Relaxed surfaces of Pd5B (C2/m)

Miller indices refer to the conventional cell with roughly a = 5.0 Å, b = 14.3 Å, c = 5.0 Å, beta = 109.5°. A slab's termination, or an adsorbate's site, needn't be the most stable one. Unless it was free, the lattice is the bulk crystal's, which may come from another functional.

A (001) slab (4 B and 20 Pd atoms), relaxed in r2SCAN:
24
Lattice="4.9244 0 0 -2.4622 7.2285 0 0 0 21.3481" pbc="T T F"
Pd 4.09 0 7.152
Pd 1.672 1.453 7.161
Pd -0.861 2.952 7.155
Pd 1.601 4.276 7.155
Pd -0.79 5.776 7.161
B -0.002 1.54 8.317
B 2.46 5.688 8.317
Pd 0.851 0 9.532
Pd 3.273 1.466 9.532
Pd 0.869 2.931 9.535
Pd 3.331 4.298 9.535
Pd 0.811 5.763 9.532
Pd 2.522 0 11.816
Pd 0.099 1.466 11.816
Pd 2.503 2.931 11.813
Pd 0.041 4.298 11.813
Pd 2.561 5.763 11.816
B 3.374 1.54 13.032
B 0.912 5.688 13.032
Pd 4.207 0 14.196
Pd 1.7 1.453 14.187
Pd -0.691 2.952 14.193
Pd 1.771 4.276 14.193
Pd -0.762 5.776 14.187

A (001) slab with H added as an adsorbate (8 B, 1 H and 40 Pd atoms), relaxed in r2SCAN with the first 24 atoms held:
49
Lattice="2.4622 7.2285 0 -9.8488 0 0 0 0 21.3481" pbc="T T F"
Pd -5.759 0 5.902
Pd -0.834 0 5.902
Pd -8.176 1.453 5.911
Pd -3.252 1.453 5.911
Pd -5.785 2.952 5.905
Pd -0.861 2.952 5.905
Pd -8.247 4.276 5.905
Pd -3.323 4.276 5.905
Pd -5.714 5.776 5.911
Pd -0.79 5.776 5.911
B -4.926 1.54 7.067
B -0.002 1.54 7.067
B -7.389 5.688 7.067
B -2.464 5.688 7.067
Pd -8.998 0 8.282
Pd -4.074 0 8.282
Pd -6.575 1.466 8.282
Pd -1.651 1.466 8.282
Pd -4.055 2.931 8.285
Pd 0.869 2.931 8.285
Pd -6.517 4.298 8.285
Pd -1.593 4.298 8.285
Pd -4.113 5.763 8.282
Pd 0.811 5.763 8.282
Pd -7.32 0.001 10.569
Pd -4.833 1.461 10.563
Pd 0.107 1.462 10.558
Pd -7.352 2.941 10.557
Pd -2.423 2.929 10.569
Pd -4.885 4.286 10.557
Pd 0.036 4.294 10.567
Pd -7.279 5.765 10.558
Pd -2.372 5.759 10.564
Pd 0.056 7.225 10.564
B -1.536 1.529 11.762
B -6.484 1.555 11.774
B -4.026 5.679 11.77
B 0.929 5.688 11.764
Pd -8.162 1.451 12.928
Pd -3.239 1.5 12.941
Pd -0.702 2.936 12.947
Pd -5.638 2.962 12.947
Pd -8.094 4.27 12.94
Pd -0.773 5.727 12.944
Pd -5.702 5.777 12.926
Pd 1.733 7.223 12.943
Pd -5.686 0.002 12.983
Pd -3.17 4.285 12.951
H -1.482 7.226 13.619

A (001) slab with H added as an adsorbate (8 B, 1 H and 40 Pd atoms), relaxed in r2SCAN with the first 24 atoms held:
49
Lattice="2.4622 7.2285 0 -9.8488 0 0 0 0 21.3481" pbc="T T F"
Pd -5.759 0 5.902
Pd -0.834 0 5.902
Pd -8.176 1.453 5.911
Pd -3.252 1.453 5.911
Pd -5.785 2.952 5.905
Pd -0.861 2.952 5.905
Pd -8.247 4.276 5.905
Pd -3.323 4.276 5.905
Pd -5.714 5.776 5.911
Pd -0.79 5.776 5.911
B -4.926 1.54 7.067
B -0.002 1.54 7.067
B -7.389 5.688 7.067
B -2.464 5.688 7.067
Pd -8.998 0 8.282
Pd -4.074 0 8.282
Pd -6.575 1.466 8.282
Pd -1.651 1.466 8.282
Pd -4.055 2.931 8.285
Pd 0.869 2.931 8.285
Pd -6.517 4.298 8.285
Pd -1.593 4.298 8.285
Pd -4.113 5.763 8.282
Pd 0.811 5.763 8.282
Pd -4.822 1.463 10.565
Pd 0.105 1.455 10.563
Pd -7.344 2.929 10.56
Pd -2.428 2.93 10.564
Pd -4.883 4.296 10.561
Pd 0.036 4.29 10.561
Pd -7.283 5.768 10.561
Pd -2.359 5.759 10.567
Pd -4.859 7.228 10.561
Pd 0.063 7.225 10.562
B -6.474 1.538 11.78
B -1.539 1.548 11.761
B -4.015 5.69 11.778
B 0.925 5.67 11.761
Pd -8.156 1.44 12.929
Pd -5.597 2.946 12.936
Pd -0.681 2.954 12.936
Pd -8.064 4.263 12.932
Pd -3.139 4.282 12.938
Pd -5.697 5.777 12.928
Pd -3.182 7.227 12.948
Pd -3.202 1.456 12.982
Pd -0.74 5.775 12.978
Pd 1.708 7.224 12.983
H -2.5 0 13.769

A (001) slab with H added as an adsorbate (8 B, 1 H and 40 Pd atoms), relaxed in r2SCAN with the first 24 atoms held:
49
Lattice="2.4622 7.2285 0 -9.8488 0 0 0 0 21.3481" pbc="T T F"
Pd -5.759 0 5.902
Pd -0.834 0 5.902
Pd -8.176 1.453 5.911
Pd -3.252 1.453 5.911
Pd -5.785 2.952 5.905
Pd -0.861 2.952 5.905
Pd -8.247 4.276 5.905
Pd -3.323 4.276 5.905
Pd -5.714 5.776 5.911
Pd -0.79 5.776 5.911
B -4.926 1.54 7.067
B -0.002 1.54 7.067
B -7.389 5.688 7.067
B -2.464 5.688 7.067
Pd -8.998 0 8.282
Pd -4.074 0 8.282
Pd -6.575 1.466 8.282
Pd -1.651 1.466 8.282
Pd -4.055 2.931 8.285
Pd 0.869 2.931 8.285
Pd -6.517 4.298 8.285
Pd -1.593 4.298 8.285
Pd -4.113 5.763 8.282
Pd 0.811 5.763 8.282
Pd -7.321 0.005 10.565
Pd -2.396 0 10.567
Pd -4.823 1.448 10.573
Pd 0.1 1.47 10.564
Pd -7.345 2.935 10.564
Pd -2.427 2.932 10.566
Pd -4.877 4.277 10.561
Pd 0.043 4.301 10.564
Pd -2.367 5.746 10.551
Pd -7.267 5.763 10.562
B -1.548 1.544 11.784
B -6.471 1.551 11.784
B -4.034 5.68 11.753
B 0.94 5.686 11.769
Pd -0.709 0.003 12.938
Pd -8.146 1.456 12.925
Pd -3.221 1.49 12.934
Pd -5.608 2.961 12.936
Pd -0.69 2.95 12.947
Pd -8.074 4.278 12.945
Pd -5.698 5.77 12.933
Pd -0.753 5.796 12.944
Pd -3.145 4.335 13.02
Pd -3.172 7.18 12.953
H -2.433 5.686 13.901

A (001) slab with O added as an adsorbate (8 B, 1 O and 40 Pd atoms), relaxed in r2SCAN with the first 24 atoms held:
49
Lattice="2.4622 7.2285 0 -9.8488 0 0 0 0 21.3481" pbc="T T F"
Pd -5.759 0 5.902
Pd -0.834 0 5.902
Pd -8.176 1.453 5.911
Pd -3.252 1.453 5.911
Pd -5.785 2.952 5.905
Pd -0.861 2.952 5.905
Pd -8.247 4.276 5.905
Pd -3.323 4.276 5.905
Pd -5.714 5.776 5.911
Pd -0.79 5.776 5.911
B -4.926 1.54 7.067
B -0.002 1.54 7.067
B -7.389 5.688 7.067
B -2.464 5.688 7.067
Pd -8.998 0 8.282
Pd -4.074 0 8.282
Pd -6.575 1.466 8.282
Pd -1.651 1.466 8.282
Pd -4.055 2.931 8.285
Pd 0.869 2.931 8.285
Pd -6.517 4.298 8.285
Pd -1.593 4.298 8.285
Pd -4.113 5.763 8.282
Pd 0.811 5.763 8.282
Pd -7.275 5.758 10.55
Pd -4.83 1.457 10.568
Pd 0.113 1.467 10.551
Pd -7.35 2.936 10.561
Pd -2.436 2.931 10.569
Pd -4.884 4.289 10.559
Pd 0.022 4.29 10.574
Pd -2.366 5.766 10.568
Pd -4.863 7.227 10.576
Pd 0.071 7.226 10.563
B -6.486 1.54 11.776
B -1.528 1.55 11.756
B -4.027 5.686 11.775
B 0.943 5.672 11.757
Pd -8.165 1.452 12.938
Pd -3.217 1.488 12.945
Pd -0.68 2.944 12.943
Pd -5.631 2.952 12.936
Pd -8.071 4.258 12.937
Pd -3.158 4.288 12.935
Pd -5.713 5.769 12.928
Pd 1.748 7.227 12.919
Pd -0.74 5.738 12.951
Pd -3.243 7.226 13.008
O -1.505 7.224 14.092

A (001) slab with O added as an adsorbate (8 B, 1 O and 40 Pd atoms), relaxed in r2SCAN with the first 24 atoms held:
49
Lattice="2.4622 7.2285 0 -9.8488 0 0 0 0 21.3481" pbc="T T F"
Pd -5.759 0 5.902
Pd -0.834 0 5.902
Pd -8.176 1.453 5.911
Pd -3.252 1.453 5.911
Pd -5.785 2.952 5.905
Pd -0.861 2.952 5.905
Pd -8.247 4.276 5.905
Pd -3.323 4.276 5.905
Pd -5.714 5.776 5.911
Pd -0.79 5.776 5.911
B -4.926 1.54 7.067
B -0.002 1.54 7.067
B -7.389 5.688 7.067
B -2.464 5.688 7.067
Pd -8.998 0 8.282
Pd -4.074 0 8.282
Pd -6.575 1.466 8.282
Pd -1.651 1.466 8.282
Pd -4.055 2.931 8.285
Pd 0.869 2.931 8.285
Pd -6.517 4.298 8.285
Pd -1.593 4.298 8.285
Pd -4.113 5.763 8.282
Pd 0.811 5.763 8.282
Pd -7.324 0.001 10.554
Pd -4.804 1.462 10.55
Pd 0.076 1.466 10.563
Pd -7.353 2.916 10.558
Pd -2.42 2.95 10.554
Pd -4.899 4.286 10.552
Pd 0.037 4.289 10.592
Pd -7.302 5.76 10.577
Pd -2.371 5.757 10.554
Pd 0.055 7.202 10.572
B -1.598 1.532 11.731
B -6.421 1.552 11.765
B -4.034 5.681 11.764
B 0.929 5.683 11.836
Pd -8.13 1.337 12.91
Pd -3.247 1.438 12.931
Pd -8.114 4.211 12.945
Pd -3.159 4.257 12.915
Pd -5.706 5.716 12.917
Pd -0.786 5.73 12.938
Pd -3.165 7.196 12.916
Pd -0.77 0.019 13.011
Pd -5.607 2.932 12.963
Pd -0.768 2.888 13.076
O 0.192 1.58 14.226
